Relaxed point defects in MoN2Zn (P63mc)

Each is one defect in a periodic cell, named by the atoms that it adds and removes. Nearby atoms may have rearranged, and its site needn't be the most stable one. Unless it was free, the lattice is the bulk crystal's, which may come from another functional.

Zn in place of one N atom (Mo24N47Zn25, charge +1), loosely relaxed in r2SCAN:
96
Lattice="8.781 5.0697 0 0 10.1394 0 0 0 11.2686" pbc="T T T"
Mo 1.535 2.593 0.098
Mo 7.235 7.686 0.13
N 7.335 4.266 1.242
N 2.902 6.793 1.248
N 1.435 9.334 1.239
N 5.869 11.877 1.246
N 8.772 11.876 1.247
N 0.001 1.702 1.301
N 1.482 4.307 1.334
N 4.395 4.266 1.256
N 5.783 6.763 1.337
N 4.374 9.328 1.267
N 7.287 9.391 1.338
N 2.988 11.844 1.33
Zn 1.448 0.867 2.478
Zn 0.003 3.424 2.478
Zn 2.958 3.431 2.505
Zn 5.856 3.418 2.474
Zn 4.359 5.943 2.501
Zn 7.335 5.931 2.476
Zn 1.463 5.982 2.5
Zn 2.916 8.483 2.474
Zn 5.808 8.492 2.509
Zn 4.414 11.015 2.497
Zn 7.306 11.054 2.504
Zn 8.771 13.556 2.471
N 0.003 3.372 4.336
N 7.306 5.891 4.34
N 0.004 8.411 4.349
N 1.486 10.959 4.34
N 2.943 3.373 4.374
N 1.477 5.91 4.371
N 4.373 5.898 4.372
N 2.937 8.417 4.353
N 5.849 8.442 4.378
N 4.419 10.968 4.368
N 7.309 10.983 4.374
N 5.851 13.491 4.356
Mo 1.472 2.522 5.547
Mo 5.844 5.042 5.543
Mo 0.005 5.062 5.541
Mo 7.321 7.591 5.547
Mo 0.006 10.1 5.523
Mo 2.95 10.113 5.543
Mo 2.931 5.056 5.585
Mo 1.471 7.588 5.573
Mo 4.398 7.583 5.58
Mo 5.859 10.126 5.587
Mo 4.392 12.651 5.58
Mo 7.322 12.659 5.575
N 0.003 3.402 6.787
N 7.255 5.857 6.817
N 1.541 10.925 6.816
N 2.931 3.355 6.911
N 1.467 5.904 6.905
N 4.414 5.902 6.903
N 0.005 8.446 6.895
N 2.937 8.439 6.889
N 5.856 8.426 6.91
N 4.376 10.969 6.905
N 7.323 10.974 6.907
N 5.853 13.506 6.892
Zn 0.011 1.365 7.848
Zn 1.488 4.223 8.074
Zn 4.412 4.233 8.113
Zn 0.007 6.724 8.108
Zn 2.972 6.741 8.103
Zn 1.494 9.222 8.107
Zn 4.375 9.297 8.118
Zn 7.291 9.298 8.076
Zn 5.817 11.816 8.104
Zn 7.3 14.29 8.109
Zn 2.846 1.7 8.159
Zn 5.96 6.774 8.163
Zn 8.746 7.759 9.505
N 1.435 4.186 10.018
N 4.399 4.266 10.005
N 7.32 4.275 9.991
N 2.919 6.784 9.991
N 1.465 9.345 9.989
N 4.38 9.328 10.009
N 7.323 9.272 10.027
N 8.778 11.834 9.997
N 5.85 11.86 9.991
N 2.9 1.738 10.064
N 5.871 6.824 10.066
Mo 0.009 0.038 11.157
Mo 4.406 2.573 11.217
Mo 2.927 5.104 11.206
Mo 5.861 5.11 11.221
Mo 1.456 7.633 11.194
Mo 4.365 7.636 11.221
Mo 2.918 10.168 11.22
Mo 5.844 10.183 11.211
Mo 7.317 12.709 11.191
Mo 8.775 10.169 11.252

Zn in place of one N atom (Mo24N47Zn25, charge -1, atomic moments summing to 1.8 μB), loosely relaxed in r2SCAN:
96
Lattice="8.781 5.0697 0 0 10.1394 0 0 0 11.2686" pbc="T T T"
Mo 8.777 15.169 0.048
Mo 1.526 2.603 0.063
Mo 7.236 7.682 0.093
N 0 1.716 1.332
N 7.272 4.214 1.315
N 1.476 4.313 1.323
N 4.389 4.252 1.262
N 2.921 6.784 1.256
N 5.78 6.761 1.331
N 1.505 9.28 1.315
N 4.383 9.324 1.268
N 7.299 9.397 1.334
N 2.987 11.836 1.321
N 5.85 11.863 1.255
N 8.777 11.857 1.263
Zn 1.467 0.874 2.453
Zn 0 3.423 2.455
Zn 2.944 3.42 2.48
Zn 5.832 3.401 2.487
Zn 4.357 5.937 2.493
Zn 7.31 5.942 2.453
Zn 1.464 5.975 2.489
Zn 2.943 8.471 2.489
Zn 5.827 8.494 2.485
Zn 4.413 11.009 2.491
Zn 7.305 11.052 2.495
Zn 8.778 13.54 2.476
N 0.004 3.409 4.315
N 7.299 5.906 4.314
N 1.492 10.974 4.314
N 2.956 3.398 4.356
N 1.484 5.942 4.363
N 4.367 5.919 4.366
N 0.005 8.424 4.352
N 2.945 8.425 4.363
N 5.836 8.465 4.36
N 4.426 10.99 4.364
N 7.305 11.012 4.367
N 5.845 13.497 4.361
Mo 1.489 2.55 5.509
Mo 0.006 5.102 5.528
Mo 5.837 5.058 5.528
Mo 7.304 7.619 5.511
Mo 0.005 10.118 5.506
Mo 2.958 10.128 5.527
Mo 2.927 5.077 5.587
Mo 1.471 7.611 5.584
Mo 4.396 7.603 5.589
Mo 5.864 10.143 5.589
Mo 4.395 12.673 5.585
Mo 7.32 12.682 5.585
N 0.007 3.482 6.777
N 7.234 5.865 6.779
N 1.564 10.933 6.781
N 2.916 3.374 6.901
N 5.86 3.393 6.903
N 1.46 5.913 6.904
N 4.41 5.914 6.905
N 5.875 8.443 6.905
N 0.005 8.474 6.901
N 2.931 8.467 6.904
N 4.382 10.983 6.905
N 7.333 10.979 6.906
Zn 0.018 1.664 7.594
Zn 2.862 1.699 8.142
Zn 1.44 4.16 8.137
Zn 4.411 4.236 8.112
Zn 7.354 4.263 8.135
Zn 0.004 6.733 8.114
Zn 2.935 6.757 8.101
Zn 5.941 6.769 8.146
Zn 7.359 9.212 8.144
Zn 1.433 9.337 8.138
Zn 4.38 9.306 8.115
Zn 5.857 11.823 8.102
Zn 8.717 6.869 9.653
N 2.909 1.729 10.035
N 1.459 4.235 10.032
N 4.392 4.258 10
N 7.329 4.262 10.029
N 2.923 6.788 9.987
N 5.865 6.806 10.043
N 1.444 9.33 10.031
N 4.381 9.327 10.003
N 7.308 9.303 10.041
N 8.776 11.849 10.001
N 5.849 11.858 9.988
Mo 4.398 2.564 11.213
Mo 2.928 5.108 11.212
Mo 5.847 5.101 11.228
Mo 1.466 7.622 11.213
Mo 4.373 7.632 11.217
Mo 2.923 10.167 11.223
Mo 5.845 10.179 11.217
Mo 8.774 10.166 11.232
Mo 7.306 12.694 11.212

Zn in place of one N atom (Mo24N47Zn25, charge -3), loosely relaxed in r2SCAN:
96
Lattice="8.781 5.0697 0 0 10.1394 0 0 0 11.2686" pbc="T T T"
Mo 1.531 2.602 0.045
Mo 8.776 15.161 0.037
Mo 7.236 7.675 0.056
N 4.381 4.242 1.279
N 7.25 4.21 1.324
N 1.463 4.33 1.328
N 5.771 6.744 1.328
N 2.921 6.781 1.267
N 8.779 6.784 1.314
N 1.528 9.276 1.328
N 4.392 9.316 1.28
N 7.306 9.408 1.329
N 3 11.815 1.329
N 5.85 11.858 1.265
N 8.778 11.865 1.279
Zn 1.463 0.87 2.436
Zn 7.309 5.94 2.434
Zn 8.776 8.481 2.433
Zn 2.917 3.404 2.464
Zn 5.822 3.391 2.485
Zn 4.351 5.924 2.489
Zn 1.457 5.975 2.486
Zn 2.95 8.462 2.49
Zn 5.852 8.475 2.465
Zn 4.416 10.995 2.491
Zn 7.308 11.05 2.487
Zn 8.776 13.553 2.463
N 0.004 3.417 4.302
N 2.951 3.403 4.348
N 7.3 5.913 4.303
N 0.005 8.438 4.346
N 5.838 8.472 4.349
N 1.491 10.983 4.306
N 4.365 5.927 4.363
N 1.485 5.957 4.36
N 2.948 8.434 4.363
N 4.426 10.994 4.365
N 7.304 11.021 4.361
N 5.84 13.5 4.36
Mo 1.484 2.556 5.506
Mo 0.006 5.112 5.519
Mo 5.835 5.063 5.52
Mo 7.306 7.625 5.505
Mo 0.004 10.13 5.505
Mo 2.956 10.135 5.524
Mo 4.391 2.539 5.582
Mo 2.924 5.083 5.583
Mo 1.471 7.622 5.582
Mo 4.398 7.609 5.587
Mo 5.867 10.149 5.587
Mo 7.32 12.689 5.582
N 0.008 3.498 6.772
N 7.232 5.868 6.777
N 1.558 10.942 6.784
N 2.91 3.38 6.901
N 5.854 3.399 6.896
N 1.456 5.925 6.895
N 4.406 5.916 6.902
N 5.883 8.447 6.901
N 0.004 8.484 6.898
N 2.935 8.473 6.902
N 4.385 10.986 6.903
N 7.337 10.993 6.896
Zn 0.009 1.691 7.62
Zn 4.42 4.237 8.121
Zn 7.368 4.268 8.146
Zn 0.002 6.716 8.124
Zn 2.934 6.76 8.106
Zn 4.375 9.306 8.121
Zn 5.868 11.819 8.106
Zn 2.862 1.695 8.151
Zn 1.452 4.143 8.153
Zn 5.956 6.756 8.157
Zn 7.369 9.155 8.168
Zn 1.419 9.352 8.151
Zn 8.752 6.816 9.698
N 2.937 1.719 10.035
N 7.314 4.246 10.028
N 1.464 4.258 10.033
N 4.383 4.253 10.006
N 2.918 6.783 9.991
N 5.833 6.792 10.039
N 1.462 9.31 10.034
N 4.391 9.318 10.008
N 7.3 9.335 10.042
N 5.848 11.859 9.991
N 8.774 11.859 10.009
Mo 4.397 2.56 11.221
Mo 2.923 5.107 11.222
Mo 5.836 5.092 11.23
Mo 1.468 7.624 11.222
Mo 4.37 7.622 11.223
Mo 2.935 10.157 11.231
Mo 5.847 10.182 11.224
Mo 8.771 10.18 11.233
Mo 7.299 12.696 11.22

Zn in place of one N atom (Mo24N47Zn25, charge -2, atomic moments summing to 0.9 μB), loosely relaxed in r2SCAN:
96
Lattice="8.781 5.0697 0 0 10.1394 0 0 0 11.2686" pbc="T T T"
Mo 7.255 7.648 0.031
Mo 1.538 2.624 0.083
Mo 8.749 15.153 0.057
N 4.389 4.245 1.281
N 7.254 4.198 1.327
N 1.472 4.342 1.332
N 0 6.785 1.272
N 2.931 6.793 1.261
N 5.796 6.761 1.321
N 8.772 6.783 1.323
N 1.522 9.276 1.325
N 4.395 9.313 1.262
N 7.305 9.372 1.319
N 3.008 11.812 1.33
N 5.858 11.843 1.262
Zn 1.466 0.867 2.438
Zn 7.31 5.934 2.446
Zn 8.777 8.482 2.442
Zn 2.93 3.407 2.471
Zn 5.823 3.376 2.489
Zn 4.366 5.932 2.487
Zn 1.471 5.987 2.491
Zn 0.001 8.47 2.47
Zn 2.95 8.467 2.49
Zn 5.841 8.479 2.473
Zn 4.421 10.99 2.492
Zn 7.315 11.023 2.486
N 7.293 5.914 4.311
N 8.779 8.487 4.308
N 1.483 10.984 4.305
N 2.947 3.405 4.35
N 4.36 5.93 4.363
N 1.479 5.955 4.364
N 0 8.434 4.35
N 2.942 8.436 4.365
N 5.828 8.476 4.353
N 4.421 10.995 4.365
N 7.299 11.019 4.363
N 5.837 13.502 4.363
Mo 1.48 2.557 5.506
Mo 0.001 5.109 5.523
Mo 5.827 5.065 5.524
Mo 7.296 7.628 5.508
Mo 2.949 10.139 5.526
Mo 8.78 15.198 5.506
Mo 4.385 2.54 5.583
Mo 2.919 5.084 5.584
Mo 1.467 7.621 5.585
Mo 4.389 7.612 5.589
Mo 5.857 10.152 5.589
Mo 7.313 12.689 5.584
N 0.001 3.493 6.776
N 7.226 5.872 6.78
N 1.55 10.946 6.774
N 2.908 3.381 6.899
N 5.849 3.402 6.898
N 1.452 5.92 6.9
N 4.399 5.918 6.904
N 5.872 8.45 6.904
N 2.924 8.476 6.908
N 4.375 10.992 6.906
N 7.329 10.989 6.905
N 8.78 13.552 6.9
Zn 8.771 6.76 7.609
Zn 4.411 4.243 8.123
Zn 7.358 4.276 8.143
Zn 0.003 6.737 8.119
Zn 2.922 6.766 8.104
Zn 5.932 6.762 8.142
Zn 7.36 9.22 8.142
Zn 4.376 9.315 8.113
Zn 1.417 9.358 8.146
Zn 5.856 11.835 8.104
Zn 2.852 1.714 8.153
Zn 1.445 4.154 8.153
Zn 0.099 1.716 9.681
N 2.925 1.729 10.045
N 4.386 4.248 10.01
N 7.309 4.236 10.028
N 1.479 4.262 10.038
N 2.924 6.79 9.988
N 5.858 6.78 10.028
N 1.44 9.328 10.038
N 4.388 9.319 9.999
N 7.322 9.299 10.031
N 5.852 11.847 9.988
N 8.778 11.851 10.005
Mo 4.406 2.552 11.223
Mo 0.008 5.1 11.229
Mo 2.933 5.117 11.224
Mo 5.846 5.08 11.23
Mo 1.467 7.626 11.218
Mo 4.38 7.624 11.213
Mo 2.931 10.164 11.227
Mo 5.853 10.167 11.212
Mo 7.303 12.684 11.22

Zn in place of one N atom (Mo24N47Zn25, charge +2, atomic moments summing to 0.9 μB), loosely relaxed in r2SCAN:
96
Lattice="8.781 5.0697 0 0 10.1394 0 0 0 11.2686" pbc="T T T"
N 8.766 6.769 1.199
N 2.889 1.71 1.256
N 1.434 4.227 1.272
N 4.365 4.233 1.256
N 7.303 4.25 1.273
N 2.895 6.766 1.266
N 5.819 6.751 1.285
N 1.427 9.318 1.255
N 4.369 9.307 1.281
N 7.307 9.329 1.284
N 8.763 11.847 1.254
N 5.832 11.855 1.267
Zn 1.421 0.872 2.516
Zn 2.89 3.393 2.502
Zn 5.831 3.405 2.488
Zn 1.431 5.925 2.487
Zn 4.365 5.919 2.49
Zn 7.323 5.932 2.506
Zn 8.77 8.437 2.504
Zn 2.899 8.461 2.486
Zn 5.847 8.455 2.491
Zn 4.369 11.004 2.486
Zn 7.303 11.005 2.49
Zn 8.752 13.546 2.502
N 1.456 0.85 4.411
N 0.001 3.361 4.398
N 2.915 3.372 4.385
N 5.866 3.397 4.368
N 1.454 5.897 4.367
N 4.389 5.911 4.368
N 7.335 5.924 4.399
N 5.86 8.446 4.371
N 0.002 8.465 4.385
N 2.915 8.45 4.363
N 4.385 10.995 4.363
N 7.32 10.988 4.367
Mo 0.011 0.018 5.64
Mo 1.454 2.518 5.639
Mo 4.402 2.544 5.561
Mo 2.922 5.063 5.572
Mo 5.863 5.081 5.588
Mo 1.462 7.591 5.561
Mo 4.388 7.604 5.558
Mo 7.323 7.602 5.61
Mo 2.931 10.137 5.596
Mo 5.854 10.142 5.558
Mo 8.776 10.128 5.587
Mo 7.324 12.682 5.572
N 2.941 3.409 6.912
N 5.863 3.388 6.897
N 1.46 5.902 6.898
N 4.373 5.916 6.881
N 7.313 5.954 6.949
N 2.961 8.421 6.875
N 8.745 8.436 6.947
N 5.834 8.461 6.896
N 4.432 10.97 6.874
N 7.307 10.998 6.882
N 8.764 13.493 6.912
N 1.497 10.967 6.954
Zn 1.423 4.13 8.109
Zn 4.452 4.27 8.116
Zn 7.377 4.307 8.109
Zn 2.906 6.623 8.126
Zn 5.685 6.8 8.098
Zn 1.509 8.888 8.09
Zn 4.362 9.314 8.12
Zn 7.207 9.415 8.097
Zn 8.771 11.753 8.116
Zn 5.963 11.913 8.127
Zn 3.303 11.994 8.089
Zn 8.085 7.152 8.704
Zn 1.249 0.971 8.971
N 2.925 1.688 9.965
N 1.451 4.232 10.003
N 4.38 4.244 10.003
N 7.306 4.233 10.002
N 2.905 6.766 10.008
N 5.818 6.772 9.997
N 1.463 9.3 9.965
N 4.368 9.308 10.014
N 7.288 9.319 9.998
N 5.837 11.846 10.009
N 8.759 11.831 10.004
Mo 1.463 2.551 11.188
Mo 4.381 2.556 11.208
Mo 2.904 5.08 11.213
Mo 5.841 5.083 11.214
Mo 8.767 5.064 11.189
Mo 1.442 7.604 11.207
Mo 4.366 7.613 11.218
Mo 7.243 7.647 11.246
Mo 2.929 10.138 11.231
Mo 8.763 10.144 11.213
Mo 5.835 10.157 11.219
Mo 7.296 12.691 11.213

Zn in place of one Mo atom (Mo23N48Zn25, charge -2, atomic moments summing to 1.8 μB), loosely relaxed in r2SCAN:
96
Lattice="8.781 5.0697 0 0 10.1394 0 0 0 11.2686" pbc="T T T"
N 2.926 1.691 1.278
N 4.358 4.215 1.276
N 7.227 4.182 1.309
N 1.469 4.251 1.278
N 2.953 6.734 1.281
N 5.866 6.75 1.264
N 8.77 6.855 1.31
N 1.536 9.249 1.314
N 4.421 9.284 1.281
N 7.308 9.329 1.275
N 5.833 11.808 1.277
N 8.779 11.838 1.271
Zn 1.372 0.797 2.408
Zn 7.404 5.863 2.412
Zn 8.775 13.623 2.411
Zn 2.898 3.362 2.481
Zn 5.857 3.387 2.493
Zn 1.452 5.947 2.478
Zn 4.424 5.91 2.478
Zn 5.874 8.422 2.477
Zn 8.774 8.44 2.492
Zn 2.917 8.454 2.488
Zn 4.358 10.975 2.48
Zn 7.321 11.018 2.479
N 1.471 0.851 4.334
N 7.313 5.916 4.335
N 8.779 13.512 4.335
N 0 3.401 4.373
N 2.927 3.383 4.369
N 1.466 5.916 4.367
N 4.389 5.911 4.369
N 2.945 8.438 4.372
N 5.857 8.449 4.367
N 4.393 10.98 4.369
N 7.316 10.982 4.368
N 5.836 13.508 4.374
Mo 0.004 10.139 5.549
Mo 1.459 2.537 5.569
Mo 0.002 5.075 5.584
Mo 2.924 5.07 5.583
Mo 5.857 5.068 5.569
Mo 1.465 7.609 5.568
Mo 4.398 7.6 5.585
Mo 7.321 7.602 5.569
Mo 2.925 10.134 5.569
Mo 5.855 10.138 5.583
Mo 4.387 12.67 5.583
Mo 7.316 12.675 5.57
N 0 3.387 6.896
N 2.923 3.376 6.907
N 1.463 5.923 6.91
N 4.4 5.909 6.91
N 7.327 5.909 6.884
N 2.933 8.445 6.899
N 5.863 8.442 6.909
N 0.001 8.456 6.886
N 1.459 10.98 6.886
N 4.385 10.98 6.908
N 7.319 10.99 6.91
N 5.848 13.514 6.894
Zn 0.005 1.688 8.112
Zn 1.457 4.215 8.127
Zn 4.399 4.221 8.126
Zn 5.874 6.748 8.13
Zn 0.002 6.777 8.129
Zn 2.927 6.764 8.125
Zn 1.462 9.297 8.115
Zn 4.386 9.292 8.125
Zn 7.323 9.289 8.126
Zn 2.915 11.82 8.126
Zn 5.859 11.839 8.127
Zn 7.32 14.362 8.111
N 2.91 1.684 10.007
N 1.462 4.244 10.008
N 4.352 4.211 10.007
N 7.189 4.171 9.975
N 2.949 6.743 10.005
N 5.885 6.741 10.013
N 8.759 6.893 9.978
N 1.564 9.23 9.983
N 4.409 9.285 10.005
N 7.31 9.335 10.007
N 5.832 11.815 10.008
N 8.778 11.856 10.012
Zn 0 0 10.801
Mo 4.369 2.525 11.222
Mo 1.474 2.559 11.217
Mo 5.808 5.024 11.205
Mo 2.92 5.071 11.224
Mo 1.506 7.601 11.215
Mo 4.41 7.593 11.221
Mo 7.337 7.664 11.205
Mo 2.947 10.125 11.218
Mo 5.845 10.139 11.224
Mo 8.779 10.166 11.221
Mo 7.283 12.655 11.213

Zn in place of one Mo atom (Mo23N48Zn25, charge -1, atomic moments summing to 0.9 μB), loosely relaxed in r2SCAN:
96
Lattice="8.781 5.0697 0 0 10.1394 0 0 0 11.2686" pbc="T T T"
N 2.91 1.685 1.268
N 4.353 4.212 1.27
N 7.228 4.184 1.3
N 1.468 4.253 1.268
N 2.953 6.736 1.275
N 5.875 6.745 1.261
N 8.77 6.855 1.302
N 1.527 9.256 1.299
N 4.423 9.282 1.275
N 7.309 9.332 1.271
N 5.831 11.809 1.268
N 8.776 11.848 1.267
Zn 1.374 0.801 2.417
Zn 7.399 5.866 2.417
Zn 8.774 13.619 2.417
Zn 2.893 3.361 2.483
Zn 5.852 3.386 2.493
Zn 4.425 5.909 2.479
Zn 1.45 5.95 2.48
Zn 5.876 8.421 2.479
Zn 8.773 8.446 2.492
Zn 2.916 8.455 2.486
Zn 4.353 10.976 2.48
Zn 7.318 11.021 2.482
N 1.472 0.849 4.338
N 7.315 5.916 4.338
N 0 8.442 4.338
N 0.003 3.401 4.374
N 2.928 3.381 4.37
N 1.468 5.915 4.369
N 4.392 5.91 4.369
N 2.944 8.439 4.373
N 5.859 8.449 4.369
N 4.394 10.98 4.369
N 7.317 10.983 4.37
N 5.839 13.505 4.375
Mo 1.461 2.535 5.57
Mo 0.004 5.076 5.584
Mo 2.927 5.069 5.582
Mo 5.86 5.067 5.569
Mo 1.468 7.607 5.57
Mo 4.401 7.598 5.582
Mo 7.324 7.601 5.569
Mo 0.006 10.138 5.55
Mo 2.928 10.134 5.57
Mo 5.857 10.137 5.582
Mo 4.387 12.668 5.584
Mo 7.319 12.676 5.571
N 0.002 3.389 6.896
N 2.922 3.376 6.91
N 1.465 5.921 6.911
N 4.402 5.909 6.907
N 7.328 5.909 6.882
N 2.935 8.445 6.9
N 5.865 8.441 6.907
N 0.003 8.457 6.886
N 1.46 10.979 6.885
N 4.387 10.98 6.91
N 7.319 10.99 6.91
N 5.847 13.513 6.895
Zn 0.003 1.692 8.108
Zn 1.459 4.217 8.129
Zn 4.398 4.224 8.126
Zn 5.876 6.747 8.13
Zn 0.003 6.78 8.128
Zn 2.931 6.762 8.125
Zn 1.464 9.295 8.113
Zn 4.39 9.289 8.126
Zn 7.322 9.289 8.126
Zn 2.912 11.818 8.127
Zn 5.86 11.837 8.128
Zn 7.317 14.362 8.108
N 2.892 1.679 10.011
N 1.462 4.25 10.014
N 4.348 4.207 10.01
N 7.185 4.169 9.978
N 2.954 6.744 10.009
N 5.897 6.732 10.016
N 8.759 6.897 9.979
N 1.569 9.231 9.987
N 4.417 9.278 10.009
N 7.312 9.338 10.01
N 5.83 11.816 10.013
N 8.772 11.867 10.012
Zn 8.779 5.069 10.816
Mo 4.354 2.516 11.221
Mo 1.454 2.568 11.213
Mo 5.808 5.013 11.206
Mo 2.921 5.074 11.223
Mo 1.51 7.604 11.215
Mo 4.418 7.587 11.221
Mo 7.343 7.669 11.206
Mo 2.95 10.101 11.216
Mo 5.847 10.141 11.223
Mo 8.778 10.18 11.221
Mo 7.276 12.664 11.213

Zn in place of one Mo atom (Mo23N48Zn25, charge -3, atomic moments summing to 0.9 μB), loosely relaxed in r2SCAN:
96
Lattice="8.781 5.0697 0 0 10.1394 0 0 0 11.2686" pbc="T T T"
N 2.928 1.691 1.28
N 4.358 4.216 1.283
N 7.237 4.18 1.311
N 1.47 4.253 1.283
N 2.944 6.734 1.282
N 5.851 6.76 1.274
N 8.779 6.85 1.312
N 1.54 9.25 1.321
N 4.419 9.291 1.282
N 7.307 9.325 1.282
N 5.832 11.809 1.285
N 8.779 11.828 1.28
Zn 1.376 0.796 2.404
Zn 7.403 5.864 2.399
Zn 8.779 13.62 2.404
Zn 2.901 3.361 2.476
Zn 5.861 3.39 2.486
Zn 1.451 5.944 2.476
Zn 4.418 5.91 2.473
Zn 5.872 8.427 2.473
Zn 8.774 8.437 2.485
Zn 2.917 8.454 2.483
Zn 4.358 10.979 2.477
Zn 7.321 11.014 2.476
N 1.472 0.851 4.332
N 7.313 5.917 4.328
N 0 8.442 4.332
N 0.001 3.4 4.369
N 2.928 3.384 4.367
N 1.466 5.914 4.366
N 4.39 5.912 4.364
N 2.947 8.438 4.369
N 5.856 8.449 4.364
N 4.394 10.981 4.367
N 7.315 10.981 4.367
N 5.838 13.508 4.37
Mo 0.003 10.14 5.545
Mo 1.461 2.536 5.567
Mo 0.002 5.074 5.582
Mo 2.927 5.072 5.581
Mo 5.858 5.07 5.566
Mo 1.467 7.608 5.566
Mo 4.398 7.6 5.582
Mo 7.321 7.602 5.567
Mo 2.926 10.133 5.566
Mo 5.854 10.135 5.581
Mo 4.387 12.67 5.581
Mo 7.317 12.675 5.567
N 0.001 3.384 6.895
N 2.925 3.376 6.906
N 1.464 5.922 6.906
N 4.4 5.91 6.907
N 7.328 5.909 6.884
N 2.935 8.444 6.893
N 5.862 8.442 6.907
N 0.002 8.457 6.885
N 1.459 10.98 6.885
N 4.385 10.979 6.905
N 7.32 10.988 6.907
N 5.851 13.516 6.894
Zn 0.006 1.684 8.124
Zn 1.461 4.215 8.127
Zn 4.403 4.226 8.129
Zn 5.872 6.749 8.132
Zn 0.002 6.775 8.13
Zn 2.924 6.769 8.129
Zn 1.46 9.298 8.124
Zn 4.38 9.292 8.129
Zn 7.322 9.283 8.129
Zn 2.916 11.82 8.13
Zn 5.861 11.836 8.126
Zn 7.325 14.363 8.124
N 2.912 1.687 10.008
N 1.463 4.248 10.004
N 4.357 4.219 10.005
N 7.201 4.165 9.985
N 2.938 6.743 10.007
N 5.872 6.748 10.012
N 8.774 6.889 9.985
N 1.57 9.233 9.982
N 4.409 9.292 10.008
N 7.304 9.325 10.006
N 5.832 11.817 10.002
N 8.775 11.844 10.009
Zn 0.003 10.138 10.83
Mo 4.374 2.53 11.221
Mo 1.464 2.566 11.215
Mo 5.819 5.045 11.209
Mo 2.92 5.071 11.224
Mo 1.481 7.588 11.215
Mo 4.399 7.597 11.222
Mo 7.319 7.645 11.21
Mo 2.949 10.133 11.215
Mo 5.847 10.146 11.224
Mo 8.774 10.156 11.221
Mo 7.286 12.656 11.215

Mo in place of one N atom (Mo25N47Zn24, charge +1, atomic moments summing to 1.8 μB), loosely relaxed in r2SCAN:
96
Lattice="8.781 5.0697 0 0 10.1394 0 0 0 11.2686" pbc="T T T"
N 7.315 4.325 0.99
N 4.376 4.289 1.187
N 0.009 6.83 1.247
N 2.945 6.786 1.24
N 5.828 6.861 1.175
N 1.534 9.311 1.162
N 4.414 9.337 1.247
N 7.3 9.404 1.21
N 5.86 11.892 1.232
N 2.922 1.719 1.26
N 1.443 4.269 1.267
Mo 7.413 6.003 2.079
Zn 1.224 0.919 2.395
Zn 8.739 8.262 2.391
Zn 5.406 3.226 2.48
Zn 2.721 3.321 2.499
Zn 1.516 5.878 2.469
Zn 4.492 5.872 2.471
Zn 0.44 8.368 2.464
Zn 3.075 8.416 2.466
Zn 5.948 8.568 2.472
Zn 4.265 10.941 2.481
Zn 7.34 11.091 2.466
Zn 7.323 14.25 3.499
N 0.036 3.433 4.332
N 7.414 6.01 4.264
N 1.513 10.991 4.343
N 2.963 3.396 4.36
N 5.807 3.363 4.389
N 1.507 5.936 4.363
N 4.421 5.935 4.362
N 0.102 8.437 4.392
N 2.961 8.461 4.355
N 5.885 8.486 4.353
N 4.415 11.006 4.365
N 7.347 11.016 4.366
Mo 7.367 7.648 5.543
Mo 4.397 2.538 5.592
Mo 1.488 2.555 5.552
Mo 0.038 5.088 5.561
Mo 2.963 5.084 5.567
Mo 5.869 5.108 5.585
Mo 1.522 7.604 5.588
Mo 4.431 7.625 5.557
Mo 0.074 10.178 5.587
Mo 2.958 10.155 5.564
Mo 5.884 10.163 5.567
Mo 7.351 12.658 5.623
N 1.497 0.878 6.895
N 0.032 3.405 6.874
N 2.941 3.394 6.889
N 5.866 3.393 6.909
N 1.505 5.919 6.898
N 4.423 5.942 6.884
N 7.365 5.961 6.861
N 0.056 8.453 6.915
N 2.976 8.459 6.883
N 5.89 8.479 6.872
N 4.408 11.001 6.9
N 7.346 10.996 6.9
Zn 7.36 4.255 8.036
Zn 0.038 1.733 8.125
Zn 2.948 1.714 8.125
Zn 1.493 4.235 8.126
Zn 4.414 4.247 8.09
Zn 0.043 6.763 8.12
Zn 2.969 6.778 8.102
Zn 5.907 6.795 8.066
Zn 1.512 9.317 8.088
Zn 4.428 9.308 8.104
Zn 7.359 9.3 8.097
Zn 5.88 11.842 8.116
N 7.301 4.268 9.888
N 5.839 6.833 9.927
N 2.885 1.74 10.001
N 1.435 4.241 10.007
N 4.329 4.25 9.957
N 0.015 6.798 9.988
N 2.933 6.778 9.972
N 8.758 6.826 10.003
N 1.544 9.325 9.951
N 4.402 9.359 9.977
N 7.333 9.414 9.965
N 5.832 11.894 9.983
Mo 5.831 5.111 11.081
Mo 7.27 7.717 11.145
Mo 0.013 10.144 11.099
Mo 4.36 2.585 11.178
Mo 0.002 5.129 11.205
Mo 2.907 5.1 11.187
Mo 1.492 7.633 11.159
Mo 4.389 7.656 11.16
Mo 2.942 10.188 11.181
Mo 5.851 10.218 11.181
Mo 7.32 12.737 11.162
Mo 1.417 2.563 11.251
